Relaxed structures: SnSb2Te4 on MoSe2

In the stack, the two sheets are strained by up to about 3% to share a cell.

The stack (Mo7Sb8Se14Sn4Te16), relaxed in r2SCAN+rVV10:
49
Lattice="8.697 0 0 4.3485 7.5318 0 0 0 31.9755" pbc="T T F"
Se 3.727 0.716 6.991
Se 9.315 1.793 6.994
Se 6.213 2.868 6.992
Se 3.106 3.947 6.99
Se 8.697 5.021 6.994
Se 5.592 6.099 6.994
Se 11.183 7.172 6.995
Mo 0.001 0 8.664
Mo 5.59 1.074 8.659
Mo 2.483 2.153 8.654
Mo 8.075 3.229 8.662
Mo 4.973 4.304 8.655
Mo 10.561 5.38 8.66
Mo 7.455 6.455 8.661
Se 3.722 0.721 10.321
Se 9.319 1.798 10.33
Se 6.208 2.864 10.324
Se 3.112 3.944 10.313
Se 8.698 5.022 10.332
Se 5.593 6.095 10.331
Se 11.182 7.172 10.334
Te 0.308 0.169 13.918
Te 4.668 0.166 13.923
Te 2.475 3.935 13.931
Te 6.835 3.943 13.921
Sb 4.66 2.68 15.573
Sb 9.009 2.681 15.572
Sb 6.832 6.444 15.571
Sb 11.18 6.449 15.573
Te 2.484 1.427 17.555
Te 6.831 1.425 17.555
Te 4.661 5.191 17.555
Te 9.007 5.192 17.556
Sn 0.309 0.17 19.446
Sn 4.658 0.169 19.445
Sn 2.483 3.935 19.446
Sn 6.832 3.936 19.445
Te 4.658 2.681 21.333
Te 9.007 2.68 21.333
Te 6.832 6.446 21.333
Te 11.181 6.446 21.333
Sb 2.485 1.426 23.321
Sb 6.833 1.426 23.321
Sb 4.659 5.191 23.321
Sb 9.008 5.191 23.321
Te 0.31 0.17 24.964
Te 4.658 0.17 24.964
Te 2.484 3.936 24.964
Te 6.833 3.936 24.964
